Relaxed structures: P63/mmc Cr2AlC(0001) on P4/nmm SnO(001)

15 cells of Cr2AlC(0001) on 7 of SnO(001), with [1-210] along [120]; the film is strained by +0.6% and −3.2% in the plane and +0.6% along its normal. The learned potential PET-MAD placed the film on the substrate, for up to three pairs of terminations. DFT then relaxed up to 6 Å on each side of the interface, with the rest of the substrate held and the rest of the film rigid, and the same atoms of each slab alone.

The interface (30 Al, 30 C, 60 Cr, 70 O and 70 Sn atoms), relaxed in r2SCAN+rVV10:
260
Lattice="3.7972 7.5945 0 -11.3917 3.7972 0 0 0 48" pbc="T T F"
Sn -3.802 1.901 6.664
Sn -0.005 1.901 6.664
Sn -7.599 5.698 6.664
Sn -3.802 5.698 6.664
Sn -0.005 5.698 6.664
Sn -7.599 9.496 6.664
Sn -3.802 9.496 6.664
O -0.006 0.004 7.826
O -5.702 1.902 7.826
O -1.905 1.902 7.826
O -7.6 3.801 7.826
O -3.803 3.801 7.826
O -0.006 3.801 7.826
O -9.499 5.699 7.826
O -5.702 5.699 7.826
O -1.905 5.699 7.826
O 1.893 5.699 7.826
O -7.6 7.598 7.826
O -3.803 7.598 7.826
O -0.006 7.598 7.826
O -5.702 9.496 7.826
Sn -9.497 3.8 8.979
Sn -5.7 3.8 8.979
Sn -1.903 3.801 8.979
Sn 1.894 3.8 8.979
Sn -5.7 7.598 8.979
Sn -1.903 7.598 8.979
Sn 1.894 7.598 8.979
Sn -3.797 1.899 11.57
Sn 0 1.899 11.57
Sn -7.594 5.696 11.57
Sn -3.797 5.696 11.57
Sn 0 5.696 11.57
Sn -7.594 9.493 11.57
Sn -3.797 9.493 11.57
O 0 0 12.722
O -5.696 1.899 12.722
O -1.899 1.899 12.722
O -7.594 3.797 12.722
O -3.797 3.797 12.722
O 0 3.797 12.722
O -9.493 5.696 12.722
O -5.696 5.696 12.722
O -1.899 5.696 12.722
O 1.899 5.696 12.722
O -7.594 7.594 12.722
O -3.797 7.594 12.722
O 0 7.594 12.722
O -5.696 9.493 12.722
Sn -9.493 3.797 13.873
Sn -5.696 3.797 13.873
Sn -1.899 3.797 13.873
Sn 1.899 3.797 13.873
Sn -5.696 7.594 13.873
Sn -1.899 7.594 13.873
Sn 1.899 7.594 13.873
Sn -3.797 1.899 16.341
Sn 0 1.899 16.341
Sn -7.594 5.696 16.341
Sn -3.797 5.696 16.341
Sn 0 5.696 16.341
Sn -7.594 9.493 16.341
Sn -3.797 9.493 16.341
O 0 0 17.492
O -5.696 1.899 17.492
O -1.899 1.899 17.492
O -7.594 3.797 17.492
O -3.797 3.797 17.492
O 0 3.797 17.492
O -9.493 5.696 17.492
O -5.696 5.696 17.492
O -1.899 5.696 17.492
O 1.899 5.696 17.492
O -7.594 7.594 17.492
O -3.797 7.594 17.492
O 0 7.594 17.492
O -5.696 9.493 17.492
Sn -9.493 3.797 18.644
Sn -5.696 3.797 18.644
Sn -1.899 3.797 18.644
Sn 1.899 3.797 18.644
Sn -5.696 7.594 18.644
Sn -1.899 7.594 18.644
Sn 1.899 7.594 18.644
Sn -3.797 1.899 21.111
Sn 0 1.899 21.111
Sn -7.594 5.696 21.111
Sn -3.797 5.696 21.111
Sn 0 5.696 21.111
Sn -7.594 9.493 21.111
Sn -3.797 9.493 21.111
O 0 0 22.263
O -5.696 1.899 22.263
O -1.899 1.899 22.263
O -7.594 3.797 22.263
O -3.797 3.797 22.263
O 0 3.797 22.263
O -9.493 5.696 22.263
O -5.696 5.696 22.263
O -1.899 5.696 22.263
O 1.899 5.696 22.263
O -7.594 7.594 22.263
O -3.797 7.594 22.263
O 0 7.594 22.263
O -5.696 9.493 22.263
Sn -9.493 3.797 23.415
Sn -5.696 3.797 23.415
Sn -1.899 3.797 23.415
Sn 1.899 3.797 23.415
Sn -5.696 7.594 23.415
Sn -1.899 7.594 23.415
Sn 1.899 7.594 23.415
Sn -3.807 5.732 25.843
Sn -3.806 1.889 25.903
Sn 0.048 5.647 25.898
Sn -7.577 5.723 25.883
Sn -3.778 9.502 25.938
Sn -0.037 1.892 25.963
Sn -7.576 9.479 26.01
O -7.513 3.825 26.985
O -3.841 3.83 26.972
O -9.493 5.674 27.012
O -1.893 5.68 26.952
O -5.674 5.766 27.002
O 0.031 7.555 26.97
O -1.951 1.936 27.139
O -0.037 3.791 27.128
O 1.915 5.614 27.142
O -7.571 7.572 27.146
O -3.75 7.594 27.063
O -1.869 9.479 27.128
O -0.038 0.013 27.15
O -5.663 9.513 27.151
Sn -5.699 3.872 28.163
Sn -1.983 3.869 28.175
Sn -9.489 7.512 28.247
Sn -1.86 7.533 28.17
Sn 1.877 7.582 28.245
Sn -9.453 3.855 28.301
Sn -5.645 7.576 28.261
Cr -8.347 4.088 30.641
Cr -5.546 4.325 30.643
Cr -2.706 4.569 30.617
Cr -9.851 6.471 30.63
Cr -7.062 6.696 30.63
Cr -4.308 6.949 30.605
Cr -1.505 7.191 30.64
Cr -4.022 2.101 30.677
Cr -1.245 2.362 30.679
Cr -11.129 3.838 30.663
Cr 0.043 4.867 30.677
Cr 1.312 7.426 30.681
Cr -8.574 8.961 30.685
Cr -5.818 9.196 30.656
Cr -3.006 9.452 30.668
C -8.411 5.732 31.633
C -5.622 5.98 31.631
C -2.847 6.227 31.612
C -2.583 1.431 31.716
C 0.214 1.685 31.657
C -6.897 3.453 31.7
C -4.086 3.709 31.682
C -1.306 3.957 31.732
C 1.48 4.225 31.736
C -0.055 6.495 31.669
C 2.731 6.747 31.745
C -7.14 8.267 31.704
C -4.363 8.521 31.68
C -1.578 8.77 31.71
C -5.88 10.8 31.718
Cr -6.973 5.07 32.749
Cr -4.179 5.319 32.737
Cr -1.132 0.771 32.796
Cr -5.45 2.783 32.789
Cr -2.67 3.032 32.805
Cr 0.126 3.276 32.8
Cr -9.75 4.826 32.766
Cr -1.412 5.577 32.767
Cr 1.37 5.821 32.808
Cr -8.474 7.319 32.787
Cr -5.699 7.576 32.765
Cr -2.933 7.825 32.77
Cr -0.14 8.09 32.786
Cr -7.216 9.867 32.812
Cr -4.438 10.113 32.797
Al -3.99 2.107 34.883
Al -1.202 2.364 34.888
Al -11.065 3.886 34.883
Al -8.283 4.138 34.872
Al -5.504 4.393 34.866
Al -2.728 4.646 34.871
Al 0.054 4.895 34.881
Al -9.805 6.411 34.883
Al -7.02 6.661 34.878
Al -4.241 6.911 34.872
Al -1.46 7.168 34.876
Al 1.33 7.429 34.884
Al -8.546 8.939 34.882
Al -5.755 9.187 34.88
Al -2.972 9.443 34.874
Cr -1.141 0.757 36.962
Cr -5.445 2.782 36.962
Cr -2.66 3.035 36.962
Cr 0.124 3.288 36.962
Cr -9.748 4.807 36.962
Cr -6.964 5.06 36.962
Cr -4.179 5.313 36.962
Cr -1.394 5.567 36.962
Cr 1.39 5.82 36.962
Cr -8.483 7.339 36.962
Cr -5.698 7.592 36.962
Cr -2.913 7.845 36.962
Cr -0.129 8.098 36.962
Cr -7.217 9.87 36.962
Cr -4.432 10.123 36.962
C -2.586 1.431 38.056
C 0.199 1.684 38.056
C -6.889 3.456 38.056
C -4.105 3.709 38.056
C -1.32 3.963 38.056
C 1.464 4.216 38.056
C -8.408 5.735 38.056
C -5.624 5.988 38.056
C -2.839 6.241 38.056
C -0.054 6.494 38.056
C 2.73 6.747 38.056
C -7.143 8.266 38.056
C -4.358 8.519 38.056
C -1.573 8.773 38.056
C -5.877 10.798 38.056
Cr -4.029 2.103 39.127
Cr -1.244 2.356 39.127
Cr -11.117 3.875 39.127
Cr -8.333 4.128 39.127
Cr -5.548 4.381 39.127
Cr -2.763 4.634 39.127
Cr 0.021 4.888 39.127
Cr -9.852 6.407 39.127
Cr -7.067 6.66 39.127
Cr -4.282 6.913 39.127
Cr -1.498 7.166 39.127
Cr 1.287 7.419 39.127
Cr -8.586 8.938 39.127
Cr -5.801 9.191 39.127
Cr -3.017 9.444 39.127
Al -1.168 0.755 41.307
Al -5.471 2.78 41.307
Al -2.687 3.033 41.307
Al 0.098 3.287 41.307
Al -9.775 4.806 41.307
Al -6.99 5.059 41.307
Al -4.206 5.312 41.307
Al -1.421 5.565 41.307
Al 1.363 5.818 41.307
Al -8.509 7.337 41.307
Al -5.725 7.59 41.307
Al -2.94 7.843 41.307
Al -0.155 8.096 41.307
Al -7.243 9.868 41.307
Al -4.459 10.122 41.307

The strained slab of P63/mmc Cr2AlC(0001) alone (30 Al, 30 C and 60 Cr atoms), relaxed in r2SCAN+rVV10:
120
Lattice="3.7972 7.5945 0 -11.3917 3.7972 0 0 0 24" pbc="T T F"
Cr -4.019 2.1 6.704
Cr -1.234 2.354 6.704
Cr -11.107 3.872 6.704
Cr -8.322 4.126 6.704
Cr -5.538 4.379 6.704
Cr -2.753 4.632 6.704
Cr 0.032 4.885 6.704
Cr -9.841 6.404 6.704
Cr -7.057 6.657 6.704
Cr -4.272 6.91 6.704
Cr -1.487 7.163 6.704
Cr 1.297 7.417 6.704
Cr -8.575 8.935 6.704
Cr -5.791 9.189 6.704
Cr -3.006 9.442 6.704
C -2.577 1.427 7.727
C 0.208 1.681 7.727
C -6.88 3.453 7.727
C -4.096 3.706 7.727
C -1.311 3.959 7.727
C 1.474 4.212 7.727
C -8.399 5.731 7.727
C -5.615 5.984 7.727
C -2.83 6.237 7.727
C -0.045 6.49 7.727
C 2.739 6.744 7.727
C -7.133 8.262 7.727
C -4.349 8.515 7.727
C -1.564 8.769 7.727
C -5.868 10.794 7.727
Cr -1.142 0.754 8.83
Cr -5.445 2.779 8.83
Cr -2.66 3.032 8.83
Cr 0.124 3.285 8.83
Cr -9.749 4.804 8.83
Cr -6.964 5.057 8.83
Cr -4.179 5.31 8.83
Cr -1.395 5.564 8.83
Cr 1.39 5.817 8.83
Cr -8.483 7.335 8.83
Cr -5.698 7.589 8.83
Cr -2.914 7.842 8.83
Cr -0.129 8.095 8.83
Cr -7.217 9.867 8.83
Cr -4.432 10.12 8.83
Al -3.979 2.105 10.923
Al -1.195 2.358 10.923
Al -11.067 3.877 10.923
Al -8.283 4.13 10.923
Al -5.498 4.383 10.923
Al -2.714 4.637 10.923
Al 0.071 4.89 10.923
Al -9.802 6.409 10.923
Al -7.017 6.662 10.923
Al -4.232 6.915 10.923
Al -1.448 7.168 10.923
Al 1.337 7.421 10.923
Al -8.536 8.94 10.923
Al -5.751 9.193 10.923
Al -2.967 9.446 10.923
Cr -1.135 0.753 13.007
Cr -5.439 2.779 13.007
Cr -2.654 3.032 13.007
Cr 0.13 3.285 13.007
Cr -9.743 4.804 13.007
Cr -6.958 5.057 13.007
Cr -4.173 5.31 13.007
Cr -1.389 5.563 13.007
Cr 1.396 5.816 13.007
Cr -8.477 7.335 13.007
Cr -5.692 7.588 13.007
Cr -2.908 7.842 13.007
Cr -0.123 8.095 13.007
Cr -7.211 9.867 13.007
Cr -4.426 10.12 13.007
C -2.58 1.428 14.101
C 0.204 1.681 14.101
C -6.884 3.453 14.101
C -4.099 3.706 14.101
C -1.314 3.959 14.101
C 1.47 4.212 14.101
C -8.403 5.731 14.101
C -5.618 5.984 14.101
C -2.833 6.238 14.101
C -0.049 6.491 14.101
C 2.736 6.744 14.101
C -7.137 8.263 14.101
C -4.352 8.516 14.101
C -1.568 8.769 14.101
C -5.871 10.794 14.101
Cr -4.023 2.1 15.172
Cr -1.239 2.353 15.172
Cr -11.111 3.872 15.172
Cr -8.327 4.125 15.172
Cr -5.542 4.378 15.172
Cr -2.758 4.631 15.172
Cr 0.027 4.884 15.172
Cr -9.846 6.403 15.172
Cr -7.061 6.656 15.172
Cr -4.276 6.909 15.172
Cr -1.492 7.163 15.172
Cr 1.293 7.416 15.172
Cr -8.58 8.935 15.172
Cr -5.795 9.188 15.172
Cr -3.011 9.441 15.172
Al -1.162 0.752 17.352
Al -5.466 2.777 17.352
Al -2.681 3.03 17.352
Al 0.104 3.283 17.352
Al -9.769 4.802 17.352
Al -6.985 5.055 17.352
Al -4.2 5.308 17.352
Al -1.415 5.561 17.352
Al 1.369 5.815 17.352
Al -8.504 7.334 17.352
Al -5.719 7.587 17.352
Al -2.934 7.84 17.352
Al -0.15 8.093 17.352
Al -7.238 9.865 17.352
Al -4.453 10.118 17.352

The interface (30 Al, 30 C, 60 Cr, 70 O and 70 Sn atoms), relaxed in r2SCAN+rVV10:
260
Lattice="3.7972 7.5945 0 -11.3917 3.7972 0 0 0 48" pbc="T T F"
Sn -3.802 1.901 6.641
Sn -0.005 1.901 6.641
Sn -7.599 5.698 6.641
Sn -3.802 5.698 6.641
Sn -0.005 5.698 6.641
Sn -7.599 9.496 6.641
Sn -3.802 9.496 6.641
O -0.006 0.004 7.803
O -5.702 1.902 7.803
O -1.905 1.902 7.803
O -7.6 3.801 7.803
O -3.803 3.801 7.803
O -0.006 3.801 7.803
O -9.499 5.699 7.803
O -5.702 5.699 7.803
O -1.905 5.699 7.803
O 1.893 5.699 7.803
O -7.6 7.598 7.803
O -3.803 7.598 7.803
O -0.006 7.598 7.803
O -5.702 9.496 7.803
Sn -9.497 3.8 8.956
Sn -5.7 3.8 8.956
Sn -1.903 3.801 8.956
Sn 1.894 3.8 8.956
Sn -5.7 7.598 8.956
Sn -1.903 7.598 8.956
Sn 1.894 7.598 8.956
Sn -3.797 1.899 11.547
Sn 0 1.899 11.547
Sn -7.594 5.696 11.547
Sn -3.797 5.696 11.547
Sn 0 5.696 11.547
Sn -7.594 9.493 11.547
Sn -3.797 9.493 11.547
O 0 0 12.699
O -5.696 1.899 12.699
O -1.899 1.899 12.699
O -7.594 3.797 12.699
O -3.797 3.797 12.699
O 0 3.797 12.699
O -9.493 5.696 12.699
O -5.696 5.696 12.699
O -1.899 5.696 12.699
O 1.899 5.696 12.699
O -7.594 7.594 12.699
O -3.797 7.594 12.699
O 0 7.594 12.699
O -5.696 9.493 12.699
Sn -9.493 3.797 13.85
Sn -5.696 3.797 13.85
Sn -1.899 3.797 13.85
Sn 1.899 3.797 13.85
Sn -5.696 7.594 13.85
Sn -1.899 7.594 13.85
Sn 1.899 7.594 13.85
Sn -3.797 1.899 16.318
Sn 0 1.899 16.318
Sn -7.594 5.696 16.318
Sn -3.797 5.696 16.318
Sn 0 5.696 16.318
Sn -7.594 9.493 16.318
Sn -3.797 9.493 16.318
O 0 0 17.469
O -5.696 1.899 17.469
O -1.899 1.899 17.469
O -7.594 3.797 17.469
O -3.797 3.797 17.469
O 0 3.797 17.469
O -9.493 5.696 17.469
O -5.696 5.696 17.469
O -1.899 5.696 17.469
O 1.899 5.696 17.469
O -7.594 7.594 17.469
O -3.797 7.594 17.469
O 0 7.594 17.469
O -5.696 9.493 17.469
Sn -9.493 3.797 18.621
Sn -5.696 3.797 18.621
Sn -1.899 3.797 18.621
Sn 1.899 3.797 18.621
Sn -5.696 7.594 18.621
Sn -1.899 7.594 18.621
Sn 1.899 7.594 18.621
Sn -3.797 1.899 21.088
Sn 0 1.899 21.088
Sn -7.594 5.696 21.088
Sn -3.797 5.696 21.088
Sn 0 5.696 21.088
Sn -7.594 9.493 21.088
Sn -3.797 9.493 21.088
O 0 0 22.24
O -5.696 1.899 22.24
O -1.899 1.899 22.24
O -7.594 3.797 22.24
O -3.797 3.797 22.24
O 0 3.797 22.24
O -9.493 5.696 22.24
O -5.696 5.696 22.24
O -1.899 5.696 22.24
O 1.899 5.696 22.24
O -7.594 7.594 22.24
O -3.797 7.594 22.24
O 0 7.594 22.24
O -5.696 9.493 22.24
Sn -9.493 3.797 23.392
Sn -5.696 3.797 23.392
Sn -1.899 3.797 23.392
Sn 1.899 3.797 23.392
Sn -5.696 7.594 23.392
Sn -1.899 7.594 23.392
Sn 1.899 7.594 23.392
Sn -3.765 1.877 25.913
Sn 0.002 1.923 25.922
Sn -3.777 5.688 25.894
Sn -0.002 5.663 25.927
Sn -7.565 5.752 25.918
Sn -7.616 9.488 25.908
Sn -3.778 9.532 25.871
O -11.324 3.795 27.026
O -7.578 3.834 27.02
O -9.473 5.742 27.045
O -5.644 5.693 27.043
O 1.894 5.752 27.007
O -3.777 7.627 27.006
O -5.647 9.52 27.035
O -1.899 1.806 27.077
O -5.699 1.94 27.06
O -3.754 3.767 27.052
O -0.068 3.788 27.067
O -1.931 5.698 27.069
O -7.529 7.622 27.101
O -0.07 7.592 27.058
Sn -9.47 3.814 28.114
Sn -1.914 7.618 28.141
Sn -5.644 3.813 28.196
Sn -1.892 3.805 28.246
Sn -5.667 7.65 28.201
Sn 1.905 7.557 28.228
Sn -9.467 7.534 28.403
Al -4.768 2.114 30.679
Al -2.039 2.317 30.709
Al 0.718 2.603 30.697
Al -3.547 4.659 30.7
Al -0.689 4.939 30.7
Al 2.054 5.199 30.746
Al -7.861 6.678 30.684
Al -5.055 6.875 30.746
Al 0.462 7.457 30.708
Al 3.326 7.718 30.712
Al -6.597 9.211 30.691
Al -3.78 9.481 30.661
Al -9.088 4.179 30.756
Al -6.368 4.422 30.758
Al -2.293 7.154 30.756
Cr -0.701 3.312 32.749
Cr -9.306 7.363 32.737
Cr -6.516 7.609 32.746
Cr -3.739 7.864 32.746
Cr -1.963 0.762 32.757
Cr -6.263 2.8 32.756
Cr -3.479 3.055 32.76
Cr -10.564 4.823 32.769
Cr -7.786 5.082 32.788
Cr -5 5.316 32.777
Cr -2.214 5.574 32.763
Cr 0.57 5.85 32.78
Cr -0.957 8.111 32.76
Cr -8.032 9.902 32.776
Cr -5.247 10.142 32.754
C -3.404 1.447 33.841
C -0.621 1.703 33.839
C -2.139 3.976 33.847
C 0.647 4.234 33.837
C -9.229 5.761 33.847
C -3.657 6.255 33.845
C -7.96 8.284 33.835
C -5.177 8.536 33.836
C -2.394 8.79 33.84
C -7.704 3.469 33.851
C -4.92 3.719 33.854
C -6.44 6.007 33.852
C -0.876 6.511 33.853
C 1.914 6.767 33.858
C -6.688 10.814 33.853
Cr -4.845 2.118 34.93
Cr -2.061 2.372 34.927
Cr 0.72 2.631 34.923
Cr -9.146 4.147 34.936
Cr -6.363 4.396 34.94
Cr -3.577 4.652 34.938
Cr -0.792 4.905 34.934
Cr 1.992 5.159 34.931
Cr -7.883 6.684 34.927
Cr -5.098 6.931 34.929
Cr -2.32 7.183 34.929
Cr 0.468 7.441 34.935
Cr 3.259 7.695 34.936
Cr -6.616 9.208 34.928
Cr -3.833 9.458 34.927
Al -1.999 0.769 37.01
Al -6.303 2.794 37.01
Al -3.518 3.047 37.01
Al -0.733 3.3 37.01
Al -10.606 4.819 37.01
Al -7.821 5.073 37.01
Al -5.037 5.326 37.01
Al -2.252 5.579 37.01
Al 0.532 5.832 37.01
Al -9.34 7.351 37.01
Al -6.556 7.604 37.01
Al -3.771 7.857 37.01
Al -0.986 8.11 37.01
Al -8.075 9.882 37.01
Al -5.29 10.136 37.01
Cr -4.852 2.122 39.115
Cr -2.068 2.375 39.115
Cr 0.717 2.629 39.115
Cr -9.156 4.147 39.115
Cr -6.371 4.401 39.115
Cr -3.587 4.654 39.115
Cr -0.802 4.907 39.115
Cr 1.983 5.16 39.115
Cr -7.89 6.679 39.115
Cr -5.106 6.932 39.115
Cr -2.321 7.185 39.115
Cr 0.464 7.438 39.115
Cr 3.248 7.692 39.115
Cr -6.624 9.21 39.115
Cr -3.84 9.463 39.115
C -3.411 1.449 40.226
C -0.627 1.702 40.226
C -7.715 3.475 40.226
C -4.93 3.728 40.226
C -2.146 3.981 40.226
C 0.639 4.234 40.226
C -9.234 5.753 40.226
C -6.449 6.006 40.226
C -3.664 6.259 40.226
C -0.88 6.512 40.226
C 1.905 6.765 40.226
C -7.968 8.284 40.226
C -5.183 8.537 40.226
C -2.399 8.791 40.226
C -6.702 10.816 40.226
Cr -1.967 0.776 41.264
Cr -6.27 2.801 41.264
Cr -3.486 3.054 41.264
Cr -0.701 3.307 41.264
Cr -10.574 4.826 41.264
Cr -7.789 5.079 41.264
Cr -5.005 5.332 41.264
Cr -2.22 5.586 41.264
Cr 0.564 5.839 41.264
Cr -9.308 7.358 41.264
Cr -6.524 7.611 41.264
Cr -3.739 7.864 41.264
Cr -0.954 8.117 41.264
Cr -8.043 9.889 41.264
Cr -5.258 10.142 41.264

The strained slab of P63/mmc Cr2AlC(0001) alone (30 Al, 30 C and 60 Cr atoms), relaxed in r2SCAN+rVV10:
120
Lattice="3.7972 7.5945 0 -11.3917 3.7972 0 0 0 24" pbc="T T F"
Al -4.804 2.126 6.753
Al -2.019 2.38 6.753
Al 0.765 2.633 6.753
Al -9.107 4.152 6.753
Al -6.323 4.405 6.753
Al -3.538 4.658 6.753
Al -0.754 4.911 6.753
Al 2.031 5.164 6.753
Al -7.842 6.683 6.753
Al -5.057 6.936 6.753
Al -2.272 7.189 6.753
Al 0.512 7.443 6.753
Al 3.297 7.696 6.753
Al -6.576 9.215 6.753
Al -3.791 9.468 6.753
Cr -1.946 0.782 8.847
Cr -6.249 2.807 8.847
Cr -3.465 3.06 8.847
Cr -0.68 3.313 8.847
Cr -10.553 4.832 8.847
Cr -7.768 5.085 8.847
Cr -4.984 5.338 8.847
Cr -2.199 5.591 8.847
Cr 0.586 5.845 8.847
Cr -9.287 7.364 8.847
Cr -6.503 7.617 8.847
Cr -3.718 7.87 8.847
Cr -0.933 8.123 8.847
Cr -8.021 9.895 8.847
Cr -5.237 10.148 8.847
C -3.387 1.454 9.932
C -0.603 1.707 9.932
C -7.691 3.479 9.932
C -4.906 3.733 9.932
C -2.121 3.986 9.932
C 0.663 4.239 9.932
C -9.21 5.758 9.932
C -6.425 6.011 9.932
C -3.64 6.264 9.932
C -0.856 6.517 9.932
C 1.929 6.77 9.932
C -7.944 8.289 9.932
C -5.159 8.542 9.932
C -2.374 8.796 9.932
C -6.678 10.821 9.932
Cr -4.827 2.127 11.016
Cr -2.042 2.38 11.016
Cr 0.742 2.633 11.016
Cr -9.13 4.152 11.016
Cr -6.346 4.405 11.016
Cr -3.561 4.658 11.016
Cr -0.776 4.911 11.016
Cr 2.008 5.164 11.016
Cr -7.865 6.683 11.016
Cr -5.08 6.936 11.016
Cr -2.295 7.19 11.016
Cr 0.489 7.443 11.016
Cr 3.274 7.696 11.016
Cr -6.599 9.215 11.016
Cr -3.814 9.468 11.016
Al -1.98 0.775 13.1
Al -6.283 2.8 13.1
Al -3.499 3.053 13.1
Al -0.714 3.306 13.1
Al -10.587 4.825 13.1
Al -7.802 5.078 13.1
Al -5.018 5.331 13.1
Al -2.233 5.584 13.1
Al 0.552 5.838 13.1
Al -9.321 7.356 13.1
Al -6.537 7.61 13.1
Al -3.752 7.863 13.1
Al -0.967 8.116 13.1
Al -8.055 9.888 13.1
Al -5.271 10.141 13.1
Cr -4.833 2.128 15.205
Cr -2.049 2.381 15.205
Cr 0.736 2.634 15.205
Cr -9.137 4.153 15.205
Cr -6.352 4.406 15.205
Cr -3.567 4.659 15.205
Cr -0.783 4.912 15.205
Cr 2.002 5.166 15.205
Cr -7.871 6.684 15.205
Cr -5.086 6.938 15.205
Cr -2.302 7.191 15.205
Cr 0.483 7.444 15.205
Cr 3.268 7.697 15.205
Cr -6.605 9.216 15.205
Cr -3.821 9.469 15.205
C -3.392 1.455 16.317
C -0.608 1.708 16.317
C -7.696 3.48 16.317
C -4.911 3.733 16.317
C -2.126 3.986 16.317
C 0.658 4.24 16.317
C -9.215 5.758 16.317
C -6.43 6.011 16.317
C -3.645 6.265 16.317
C -0.861 6.518 16.317
C 1.924 6.771 16.317
C -7.949 8.29 16.317
C -5.164 8.543 16.317
C -2.38 8.796 16.317
C -6.683 10.821 16.317
Cr -1.948 0.781 17.355
Cr -6.251 2.807 17.355
Cr -3.467 3.06 17.355
Cr -0.682 3.313 17.355
Cr -10.555 4.832 17.355
Cr -7.77 5.085 17.355
Cr -4.986 5.338 17.355
Cr -2.201 5.591 17.355
Cr 0.584 5.844 17.355
Cr -9.289 7.363 17.355
Cr -6.504 7.616 17.355
Cr -3.72 7.87 17.355
Cr -0.935 8.123 17.355
Cr -8.023 9.895 17.355
Cr -5.239 10.148 17.355
